Relaxed structures: amorphous Sb37Ge29Te27Se7

A learned potential made each cell by melting and quenching, and DFT then relaxed it at 0 K.

A cell of the glass, with its volume free (Ge28Sb36Se7Te26), relaxed in r2SCAN+rVV10:
97
Lattice="14.4898 0 0 0 14.4898 0 0 0 14.4898" pbc="T T T"
Te 11.998 13.951 0.02
Sb 0.831 5.255 0.079
Ge 6.871 10.866 0.121
Ge 13.445 7.962 0.183
Te 7.814 0.503 0.314
Sb 11.195 4.867 0.856
Se 12.645 10.213 0.852
Sb 14.109 1.201 0.996
Te 6.415 7.234 1.163
Sb 5.31 1.421 1.287
Ge 4.751 5.207 1.596
Se 2.242 2.484 2.14
Ge 12.25 2.729 2.203
Te 2.232 11.286 2.227
Se 7.551 11.387 2.361
Sb 10.792 13.031 2.502
Te 6.883 3.907 2.701
Ge 1.3 4.684 2.68
Sb 9.162 8.097 3.157
Sb 3.83 9.219 3.326
Sb 0.645 14.357 3.299
Sb 9.957 5.326 3.517
Te 0.24 7.924 3.48
Ge 0.096 10.612 3.581
Te 10.689 1.113 3.714
Ge 3.353 5.582 3.839
Ge 13.121 12.669 3.769
Ge 13.734 3.886 3.865
Ge 5.779 10.973 3.883
Te 11.267 9.587 4.311
Te 4.706 13.367 4.584
Sb 7.255 0.238 4.876
Ge 12.158 5.428 5.064
Sb 6.069 6.87 5.151
Sb 0.333 1.936 5.301
Te 4.069 3.428 5.281
Ge 6.679 4.182 5.408
Ge 12.896 7.806 5.388
Te 9.059 12.585 5.464
Ge 7.309 10.604 5.795
Ge 2.71 6.962 5.897
Ge 0.793 10.561 5.937
Sb 8.477 8.133 5.983
Sb 3.207 9.595 6.134
Ge 12.955 13.121 6.199
Ge 12.641 1.099 6.692
Se 0.841 12.802 6.77
Ge 3.898 12.576 7.141
Ge 13.549 9.383 7.24
Sb 11.718 4.101 7.381
Se 4.776 6.995 7.439
Ge 6.967 0.588 7.541
Te 0.931 5.866 7.596
Sb 11.649 11.228 7.63
Sb 8.905 4.837 7.718
Se 6.044 11.178 7.826
Sb 4.371 0.726 8.085
Sb 2.973 3.445 8.087
Te 0.026 1.272 8.656
Ge 8.329 2.364 8.668
Sb 10.343 0.497 8.883
Sb 7.86 12.871 8.919
Sb 12.35 6.262 9.227
Sb 5.079 5.072 9.425
Sb 2.044 7.802 9.35
Te 9.258 8.663 9.428
Sb 13.877 8.735 9.815
Ge 12.778 12.306 9.864
Te 0.894 11.787 10.128
Sb 9.632 5.982 10.416
Sb 12.684 0.429 10.574
Te 6.682 2.641 10.807
Sb 4.487 0.775 10.932
Te 1.592 3.696 10.891
Te 4.281 11.242 10.989
Ge 2.985 5.929 11.118
Ge 6.162 13.163 11.058
Sb 8.076 10.214 11.385
Sb 5.596 8.721 11.524
Te 9.454 0.141 11.665
Sb 9.902 3.025 11.718
Sb 13.565 5.586 11.749
Se 11.683 11.136 11.667
Te 7.476 6.085 12.455
Te 12.603 3.061 12.603
Te 11.48 7.258 12.883
Te 0.986 8.701 12.884
Sb 1.297 11.562 12.93
Ge 13.099 11.655 13.524
Ge 6.474 13.104 13.547
Ge 2.924 6.795 13.633
Te 4.913 3.417 13.718
Sb 2.086 2.761 13.834
Te 9.14 9.727 13.93
Sb 8.617 4.014 14.114
Sb 4.797 9.109 14.284
Te 4.049 13.691 14.331

A cell of the glass, with its volume free (Ge30Sb38Se7Te28), relaxed in r2SCAN+rVV10:
103
Lattice="14.6059 0 0 0 14.6059 0 0 0 14.6059" pbc="T T T"
Te 3.889 1.799 0.128
Sb 8.704 3.462 0.163
Ge 4.842 7.885 0.333
Sb 5.746 11.275 0.408
Te 1.963 10.306 0.645
Te 0.167 13.466 0.621
Ge 2.803 12.858 0.756
Te 10.821 7.202 1.274
Sb 8.348 0.797 1.388
Te 14.329 7.07 1.45
Te 12.316 10.771 1.413
Sb 14.541 1.472 1.62
Sb 11.153 3.732 1.691
Ge 6.816 4.568 1.679
Sb 2.539 7.296 1.924
Ge 9.9 9.624 1.925
Sb 2.37 4.39 2.233
Te 7.401 6.92 2.735
Se 8.092 12.547 2.659
Sb 2.792 1.093 2.996
Sb 5.8 0.722 3.05
Se 3.037 13.096 3.205
Se 5.088 9.973 3.357
Sb 10.212 1.659 3.466
Sb 13.049 8.804 3.466
Te 14.443 4.191 3.576
Ge 6.274 3.257 3.699
Sb 10.394 12.524 4.04
Te 0.846 10.178 4.201
Ge 7.112 10.976 4.245
Te 13.458 14.477 4.293
Ge 8.556 3.428 4.65
Sb 9.682 5.906 4.707
Sb 9.545 9.739 4.67
Sb 4.291 4.575 4.93
Ge 5.921 6.667 4.985
Sb 2.022 7.778 5.187
Ge 4.56 8.676 5.326
Ge 6.994 14.435 5.318
Ge 14.089 2.271 5.574
Ge 0.883 13.815 5.843
Te 2.149 1.572 5.865
Ge 13.305 6.493 5.865
Se 6.109 12.283 5.994
Ge 9.239 13.701 6.178
Sb 2.611 11.764 6.506
Ge 7.86 6.613 6.554
Te 11.44 4.766 6.878
Ge 8.351 2.682 7.015
Sb 12.98 11.363 7.1
Te 10.512 1.117 7.258
Te 12.146 8.518 7.348
Te 6.215 1.235 7.358
Te 0.634 5.161 7.379
Sb 7.937 9.13 7.635
Sb 5.088 9.597 7.756
Sb 4.914 4.453 7.871
Ge 1.745 7.582 7.942
Ge 9.015 11.906 7.954
Te 14.048 14.313 7.966
Se 3.452 13.539 8.223
Sb 7.749 4.82 8.581
Sb 0.804 10.925 8.623
Sb 4.156 7.056 9.057
Sb 11.253 11.413 9.427
Ge 11.353 5.488 9.516
Ge 14.504 8.448 9.543
Sb 2.906 2.622 9.575
Ge 1.4 13.438 9.686
Te 7.303 12.668 9.752
Sb 14.095 5.33 10.129
Ge 7.877 8.118 10.112
Sb 13.419 2.498 10.27
Sb 11.444 14.163 10.277
Te 4.925 0.989 10.785
Se 8.66 2.05 10.814
Sb 10.464 7.721 10.751
Ge 10.097 4.052 11.213
Ge 7.614 10.435 11.159
Te 3.554 11.59 11.228
Te 2.739 4.835 11.267
Sb 6.264 5.459 11.62
Sb 0.988 1.321 11.704
Ge 9.248 14.149 11.922
Te 1.17 8.047 11.987
Te 13.845 11.336 11.98
Sb 6.628 2.622 12.421
Ge 12.029 3.195 12.456
Se 4.68 8.1 12.511
Ge 5.476 10.358 12.508
Sb 13.338 14.045 12.557
Sb 8.967 5.952 12.718
Ge 1.637 10.479 12.686
Te 9.556 11.098 12.843
Ge 3.726 14.184 13.083
Te 13.415 5.324 13.157
Te 6.381 13.666 13.654
Sb 12.722 8.317 13.996
Sb 1.381 3.067 14.203
Te 5.02 5.227 14.435
Te 10.738 14.4 14.45
Ge 12.306 1.971 14.603
Sb 8.016 9.502 14.604

A cell of the glass, with its volume free (Ge28Sb36Se7Te26), relaxed in r2SCAN+rVV10:
97
Lattice="14.3633 0 0 0 14.3633 0 0 0 14.3633" pbc="T T T"
Ge 4.156 12.866 0.099
Sb 1.751 0.72 0.342
Ge 7.709 6.259 0.518
Se 0.308 12.951 0.855
Sb 4.753 3.481 1.009
Te 0.962 6.781 1.022
Te 14.304 2.934 1.095
Te 10.702 7.144 1.171
Sb 12.228 13.902 1.68
Sb 7.538 3.707 1.807
Sb 4.232 7.672 1.807
Ge 7.863 12.204 2.118
Te 6.954 8.428 2.216
Te 3.586 11.249 2.244
Te 4.892 0.675 2.435
Se 9.63 10.551 2.353
Te 8.966 0.198 2.473
Sb 12.732 5.646 2.481
Te 13.598 9.904 2.509
Ge 2.303 0.922 2.983
Te 10.736 3.588 3.093
Ge 11.701 11.633 3.056
Sb 1.807 3.588 3.194
Sb 5.907 11.324 3.797
Te 4.498 5.786 3.939
Sb 0.679 13.551 4.404
Sb 12.806 1.178 4.519
Sb 7.061 3.343 4.662
Te 1.407 7.074 4.669
Ge 7.914 0.735 4.887
Sb 12.903 7.299 4.874
Sb 5.441 13.956 4.993
Ge 0.035 3.216 5.18
Ge 9.429 4.512 5.154
Sb 6.289 7.556 5.231
Te 9.515 7.178 5.25
Te 12.103 11.504 5.64
Sb 1.858 10.516 5.818
Sb 4.025 2.841 6.309
Ge 13.126 5.027 6.291
Sb 8.029 10.345 6.454
Ge 11.137 1.446 6.709
Ge 10.983 3.958 6.943
Sb 4.359 9.484 6.873
Ge 9.875 12.275 6.891
Sb 2.016 13.289 6.995
Ge 8.973 0.275 7.079
Sb 1.454 1.976 7.138
Se 6.124 5.811 7.325
Ge 1.827 6.839 7.281
Sb 5.826 11.905 7.405
Ge 3.814 5.187 7.589
Ge 10.011 7.48 7.925
Se 12.176 8.509 8.032
Sb 5.606 1.202 8.101
Se 0.071 5.452 8.267
Te 1.078 9.445 8.298
Sb 13.939 13.157 8.641
Ge 8.179 8.969 8.799
Sb 12.635 1.37 8.859
Se 10.164 5.25 8.854
Sb 7.516 3.018 9.233
Ge 10.476 11.983 9.298
Sb 3.994 8.322 9.565
Ge 2.178 2.609 9.667
Ge 11.859 9.977 9.912
Te 3.684 0.507 10.096
Te 3.506 4.8 10.243
Sb 6.642 7.235 10.198
Sb 6.217 12.275 10.239
Ge 10.811 14.295 10.204
Ge 8.507 10.932 10.326
Sb 8.296 0.657 10.703
Sb 14.254 10.686 10.815
Ge 6.253 4.341 11.328
Ge 4.839 10.234 11.251
Ge 11.263 3.571 11.401
Sb 0.468 13.832 11.423
Te 0.388 2.363 11.535
Te 0.906 8.092 11.487
Te 10.589 8.194 11.548
Te 13.099 5.486 12.226
Ge 12.175 14.057 12.208
Se 3.135 11.476 12.455
Te 8.918 4.446 12.646
Sb 6.403 8.637 12.708
Sb 8.85 10.145 12.85
Te 5.473 2.108 12.965
Sb 8.392 1.734 13.488
Te 11.615 1.915 13.521
Ge 1.081 4.729 13.611
Ge 12.402 7.76 13.56
Sb 2.091 9.151 13.829
Te 4.876 5.978 13.916
Te 10.988 12.416 13.871
Sb 13.747 10.289 14.022
Te 6.848 12.522 14.021

A cell of the glass, with its volume free (Ge30Sb38Se7Te28), relaxed in r2SCAN+rVV10:
103
Lattice="14.7869 0 0 0 14.7869 0 0 0 14.7869" pbc="T T T"
Sb 9.988 0.22 0.235
Ge 3.039 4.378 0.213
Ge 1.181 2.65 0.335
Ge 10.832 8.106 0.508
Se 5.085 3.226 0.711
Sb 3.846 12.079 1.039
Ge 0.34 9.845 1.104
Ge 13.575 2.959 1.26
Sb 6.25 7.439 1.293
Te 6.873 12.799 1.433
Te 10.819 5.616 1.453
Sb 4.393 0.941 1.787
Sb 9.193 9.688 1.915
Sb 3.531 6.494 2.018
Sb 8.389 1.743 2.202
Se 1.978 1.561 2.356
Te 11.77 13.333 2.451
Te 14.588 5.219 2.658
Ge 12.419 7.246 2.987
Te 7.434 5.651 3.217
Sb 3.184 9.053 3.46
Sb 0.263 13.01 3.609
Ge 8.796 7.832 3.834
Sb 0.334 8.706 3.818
Sb 11.196 10.866 3.816
Te 10.515 2.587 3.852
Ge 11.78 0.301 4.432
Sb 3.912 4.989 4.601
Te 2.878 13.363 4.688
Te 6.37 1.228 4.844
Sb 14.361 0.756 4.857
Te 1.077 4.405 5.015
Se 10.839 7.467 5.043
Te 6.878 9.289 4.953
Sb 9.054 12.086 5.363
Sb 14.263 10.917 5.494
Sb 3.606 7.558 5.944
Sb 8.032 2.871 6.321
Ge 10.659 14.026 6.314
Sb 0.755 7.119 6.355
Sb 6.024 13.462 6.591
Sb 2.158 10.852 6.71
Te 12.307 3.682 7.039
Te 3.537 2.215 7.248
Ge 1.802 13.424 7.202
Ge 14.542 0.107 7.505
Te 8.709 6.259 7.502
Ge 9.492 1.015 7.589
Sb 9.788 10.462 7.609
Sb 7.204 9.138 7.744
Te 12.537 13.145 7.937
Ge 3.894 14.447 7.944
Te 5.26 11.137 8.243
Ge 5.959 2.857 8.277
Ge 11.018 5.458 8.419
Te 12.358 7.655 8.679
Sb 7.701 14.298 8.811
Te 5.066 5.236 8.93
Te 1.497 5.352 8.936
Te 0.988 9.295 8.872
Sb 11.474 1.843 9.254
Ge 2.011 2.806 9.513
Ge 14.475 1.83 9.673
Ge 7.401 5.926 9.764
Sb 8.706 11.849 9.933
Sb 3.477 8.558 10.129
Se 4.089 14.454 10.31
Te 0.611 12.79 10.4
Ge 10.61 4.144 10.486
Sb 6.099 1.327 10.59
Se 8.236 3.956 10.863
Ge 12.961 7.092 11.132
Ge 0.362 5.974 11.202
Sb 11.125 12.835 11.354
Te 9.793 0.519 11.507
Ge 0.304 0.308 11.621
Sb 6.55 7.773 11.561
Sb 3.99 11.052 11.596
Sb 3.629 2.699 11.694
Te 9.029 9.114 11.671
Te 14.538 3.643 12.12
Ge 2.271 7.19 12.132
Te 12.689 9.487 12.112
Sb 1.218 10.779 12.299
Ge 11.37 5.597 12.353
Se 6.997 12.715 12.379
Sb 4.085 5.326 12.72
Ge 11.542 1.917 13.125
Ge 2.021 1.153 13.247
Ge 9.67 7.172 13.334
Te 13.338 14.681 13.554
Sb 7.271 5.94 13.726
Te 10.493 11.951 14.038
Sb 4.035 14.353 14.021
Sb 7.257 14.715 14
Sb 4.644 9.858 14.134
Ge 7.839 11.071 14.108
Ge 12.673 4.696 14.301
Se 14.222 6.626 14.443
Te 9.003 3.051 14.562
Sb 2.254 8.317 14.592
Ge 13.153 8.785 14.639
Te 0.9 12.215 14.735

A cell of the glass, with its volume free (Ge28Sb36Se7Te26), relaxed in r2SCAN+rVV10:
97
Lattice="14.3564 0 0 0 14.3564 0 0 0 14.3564" pbc="T T T"
Te 3.385 2.669 0.229
Sb 7.313 7.91 0.188
Te 4.681 6.417 0.271
Ge 11.414 7.217 0.38
Sb 3.251 9.168 0.448
Ge 13.567 8.632 0.594
Sb 9.351 12.473 0.594
Sb 13.423 0.191 0.7
Te 2.331 12.066 1.22
Te 6.304 10.336 1.343
Ge 4.149 0.249 1.449
Te 14.075 3.87 1.387
Sb 12.006 12.237 1.698
Sb 6.831 1.326 2.079
Ge 12.271 5.676 2.181
Sb 2.007 5.15 2.435
Te 9.893 8.543 2.396
Ge 8.835 13.987 2.745
Sb 0.973 0.346 2.947
Sb 6.615 6.191 2.943
Te 14.064 9.271 3.106
Te 10.241 4.335 3.197
Ge 5.663 8.695 3.336
Se 10.886 0.746 3.44
Sb 3.067 9.364 3.403
Te 3.418 3.276 4.041
Ge 13.142 7.05 4.097
Sb 9.142 6.66 4.376
Te 4.629 13.129 4.37
Sb 14.316 12.501 4.476
Te 6.946 2.506 4.608
Sb 7.849 12.252 4.57
Te 13.978 2.307 4.687
Te 0.869 5.704 5.094
Ge 11.908 13.595 5.077
Sb 4.914 5.388 5.196
Ge 2.976 7.333 5.17
Te 10.536 11.301 5.2
Te 6.646 9.23 5.704
Ge 5.918 0.464 6.041
Sb 11.021 2.739 6.224
Sb 11.705 7.943 6.193
Sb 4.538 11.045 6.355
Sb 1.561 13.51 6.633
Se 13.747 9.581 6.657
Ge 7.976 13.716 6.908
Ge 14.224 1.142 7.081
Sb 8.426 2.511 7.434
Sb 11.735 0.269 7.533
Ge 2.624 8.194 7.54
Se 4.386 1.425 7.619
Te 8.131 5.355 7.896
Ge 10.268 11.779 7.953
Ge 5.412 4.759 8.232
Ge 12.611 6.37 8.164
Ge 12.718 10.978 8.334
Ge 12.082 3.984 8.39
Sb 6.45 11.972 8.372
Ge 0.714 6.83 8.499
Te 9.18 9.2 8.683
Ge 14.303 2.927 8.838
Sb 2.081 4.518 8.783
Te 4.851 7.388 8.755
Sb 4.084 13.491 8.991
Sb 0.571 12.346 9.079
Ge 2.205 10.219 9.172
Ge 9.425 1.143 9.547
Sb 11.215 7.291 10.257
Ge 12.626 9.551 10.336
Te 6.92 1.488 10.452
Sb 10.422 3.465 10.471
Te 0.723 8.502 10.664
Te 12.949 14.099 10.85
Sb 5.757 4.385 11.093
Sb 8.534 5.603 11.123
Te 3.841 10.809 11.098
Sb 10.203 12.987 11.069
Ge 8.36 9.76 11.151
Te 0.072 2.147 11.428
Se 7.684 11.981 11.439
Sb 1.94 4.663 11.619
Sb 4.028 6.783 11.676
Sb 3.461 14.228 11.689
Se 6.67 8.238 11.897
Ge 3.756 2.667 11.98
Te 13.062 6.048 12.249
Ge 11.605 10.848 12.226
Sb 11.989 3.529 12.863
Se 9.937 9.173 12.865
Ge 7.35 1.158 12.993
Sb 9.932 0.408 13.361
Sb 0.692 12.759 13.357
Te 5.503 13.608 13.594
Te 9.202 4.977 13.943
Ge 13.208 10.938 14.08
Sb 6.736 3.463 14.317
Se 1.216 7.503 14.292

A cell of the glass, with its volume free (Ge30Sb38Se7Te28), relaxed in r2SCAN+rVV10:
103
Lattice="14.7648 0 0 0 14.7648 0 0 0 14.7648" pbc="T T T"
Sb 8.306 9.066 0.218
Te 5.985 10.74 0.233
Te 11.466 8.471 0.488
Te 2.624 11.991 0.608
Sb 7.115 6.524 0.954
Sb 2.646 5.017 1.152
Te 5.798 2.258 1.353
Sb 3.004 2.216 1.548
Ge 5.635 14.39 1.723
Ge 9.705 12.004 1.821
Te 13.622 2.128 1.88
Ge 8.101 13.976 1.867
Ge 13.713 9.044 1.968
Ge 11.569 0.436 2.056
Te 9.264 1.73 2.163
Te 13.449 11.86 2.161
Se 12.666 5.9 2.254
Sb 9.068 5.592 2.88
Sb 8.263 9.995 2.911
Ge 1.313 4.808 3.484
Te 1.891 14.333 3.482
Ge 13.694 4.173 3.577
Ge 12.305 7.899 3.692
Sb 4.608 11.132 3.706
Sb 11.327 13.019 3.703
Se 5.148 6.545 3.844
Ge 9.777 7.986 3.876
Sb 1.208 7.342 4.248
Sb 4.945 13.953 4.486
Ge 7.062 5.191 4.592
Te 7.848 13.449 4.686
Te 2 10.583 4.825
Sb 0.009 12.679 4.947
Sb 6.442 2.557 5.021
Sb 2.899 3.411 5.099
Sb 13.443 0.895 5.42
Ge 1.368 1.287 5.431
Sb 9.275 1.673 5.454
Ge 12.938 3.525 5.86
Te 13.687 7.24 5.859
Ge 5.035 7.412 6.095
Se 9.032 8.216 6.175
Te 5.552 10.084 6.228
Te 12.257 10.864 6.249
Sb 10.425 4.286 6.251
Ge 2.59 7.085 6.584
Sb 7.44 6.348 7.024
Ge 3.074 10.952 7.298
Ge 2.411 0.231 7.403
Se 5.765 3.1 7.497
Sb 4.729 13.661 7.476
Sb 9.925 12.151 7.559
Sb 2.249 4.648 7.666
Sb 13.256 0.051 8.147
Sb 14.136 4.536 8.064
Sb 0.774 13.02 8.182
Ge 6.311 0.924 8.449
Te 9.058 0.945 8.36
Te 1.95 8.788 8.424
Sb 13.279 10.418 8.901
Sb 10.578 3.341 8.992
Se 7.226 8.782 9.047
Te 11.394 8.17 9.064
Ge 9.33 10.012 9.107
Ge 14.546 2.124 9.224
Te 7.377 12.493 9.346
Sb 2.392 1.704 9.64
Ge 8.975 5.549 9.585
Sb 11.514 12.567 9.966
Se 6.997 4.23 10.325
Ge 5.279 6.074 10.255
Sb 1.983 13.841 10.769
Te 5.686 0.772 11.057
Se 0.464 6.752 11.136
Ge 6.795 9.881 11.227
Te 4.062 10.792 11.265
Ge 1.25 4.261 11.543
Te 13.408 2.027 11.561
Te 9.797 10.841 11.687
Ge 7.541 13.698 11.695
Ge 2.832 7.451 11.75
Ge 9.092 6.64 11.905
Sb 14.102 13.974 11.856
Sb 11.3 8.239 12.012
Te 12.13 5.223 12.194
Te 14.655 10.823 12.204
Sb 9.468 2.133 12.337
Te 3.81 4.9 12.256
Te 6.456 7.46 12.35
Ge 5.809 12.163 12.798
Sb 7.039 3.471 12.883
Ge 2.201 10.47 13.261
Sb 2.274 1.363 13.593
Sb 14.26 6.816 13.624
Ge 8.668 5.303 13.914
Ge 8.711 14.763 13.856
Sb 4.246 13.938 14.158
Te 11.406 14.415 14.242
Sb 10.85 3.795 14.321
Sb 0.441 4.174 14.263
Te 2.4 8.128 14.362
Te 0.191 14.527 14.491
Sb 11.445 11.425 14.594
